Relaxed point defects in Hf3Al3N (Fd-3m)

Each is one defect in a periodic cell, named by the atoms that it adds and removes. Nearby atoms may have rearranged, and its site needn't be the most stable one. Unless it was free, the lattice is the bulk crystal's, which may come from another functional.

One Al vacancy (Al23Hf24N8), relaxed in r2SCAN:
55
Lattice="6.0599 0 6.0599 0 -6.0599 -6.0599 18.1798 18.1798 12.1199" pbc="T T T"
Al 2.529 -3.531 -3.551
Al 0 -3.03 -3.03
Hf 4.513 -3.713 -1.567
Hf 2.347 -1.547 -1.567
Hf 7.56 1.501 -0.706
N 3.03 -3.03 0
N 6.036 -0.024 0.019
Al 6.472 -3.69 0.426
Al 2.37 0.412 0.426
Hf 4.523 -1.537 0.719
Hf 7.557 -0.731 1.529
Hf 5.329 1.497 1.529
Hf 9.819 1.516 1.504
Hf 7.576 3.759 1.504
Al 3.03 0 3.03
N 9.091 -0.006 3.009
N 6.054 3.031 3.009
Al 9.09 6.06 3.03
Al 9.58 3.52 3.504
Al 11.642 5.582 3.501
Al 5.633 -0.427 3.687
Hf 7.607 1.547 3.695
Hf 13.635 7.575 3.786
Hf 10.585 0.7 4.553
Hf 6.76 4.525 4.553
Al 11.619 3.499 5.584
Al 9.559 5.559 5.584
Al 9.044 2.984 6.03
Al 12.12 6.06 6.06
N 9.09 9.09 6.06
Al 15.196 9.136 6.09
Al 14.681 6.561 6.536
Al 12.621 8.621 6.536
Hf 17.48 7.595 7.567
Hf 13.655 11.42 7.567
Hf 10.604 4.544 8.334
Hf 16.633 10.573 8.424
Al 18.606 12.546 8.432
Al 12.598 6.538 8.618
Al 14.66 8.6 8.616
Al 12.12 9.09 9.09
N 18.186 9.088 9.11
N 15.148 12.126 9.11
Hf 16.664 8.36 10.616
Hf 14.42 10.604 10.616
Hf 18.911 10.623 10.591
Hf 16.683 12.851 10.591
Hf 19.717 13.657 11.401
Al 21.87 11.708 11.694
Al 17.768 15.81 11.694
N 18.204 12.144 12.101
Hf 16.679 10.619 12.826
Hf 21.893 13.667 13.687
Hf 19.727 15.833 13.687
Al 21.71 15.65 15.671

One N vacancy (Al24Hf24N7), relaxed in r2SCAN:
55
Lattice="6.0599 0 6.0599 0 -6.0599 -6.0599 18.1798 18.1798 12.1199" pbc="T T T"
Al 2.549 -3.511 -3.513
Hf 4.529 -3.769 -1.539
Hf 2.291 -1.531 -1.539
Hf 7.601 1.541 -0.758
N 3.032 -3.028 -0.007
N 9.088 3.028 0.007
Al 6.533 -3.474 0.477
Al 2.586 0.473 0.477
Hf 4.519 -1.541 0.758
Hf 7.598 -0.759 1.536
Hf 5.301 1.539 1.536
Hf 9.829 1.531 1.539
Hf 7.591 3.769 1.539
N 9.09 0 3.03
N 6.06 3.03 3.03
Al 5.585 -0.474 3.47
Al 9.571 3.511 3.513
Al 11.644 5.584 3.52
Hf 7.597 1.537 3.775
Hf 13.638 7.578 3.752
Hf 10.581 0.759 4.523
Hf 6.819 4.521 4.523
Al 11.647 3.474 5.583
Al 9.534 5.587 5.583
Al 6.07 0.01 6.049
Al 9.09 3.03 6.06
Al 12.11 6.05 6.071
Al 15.15 9.09 6.06
Al 14.663 6.541 6.536
Al 12.601 8.603 6.536
Hf 17.463 7.575 7.578
Hf 13.635 11.403 7.578
Hf 10.583 4.523 8.345
Hf 16.662 10.602 8.368
Al 12.594 6.534 8.65
Al 14.668 8.608 8.61
Al 18.655 12.595 8.6
Al 15.161 6.058 9.076
Al 12.118 9.101 9.076
N 18.18 9.09 9.09
N 15.15 12.12 9.09
Al 21.198 12.122 9.104
Al 18.182 15.138 9.104
Hf 16.656 8.369 10.604
Hf 14.429 10.596 10.604
Hf 18.896 10.605 10.601
Hf 16.665 12.836 10.601
Hf 19.696 13.636 11.394
Al 21.697 11.639 11.644
Al 17.699 15.637 11.644
N 18.18 12.12 12.12
Hf 16.664 10.604 12.846
Hf 21.93 13.644 13.636
Hf 19.704 15.87 13.636
Al 21.692 15.632 15.63
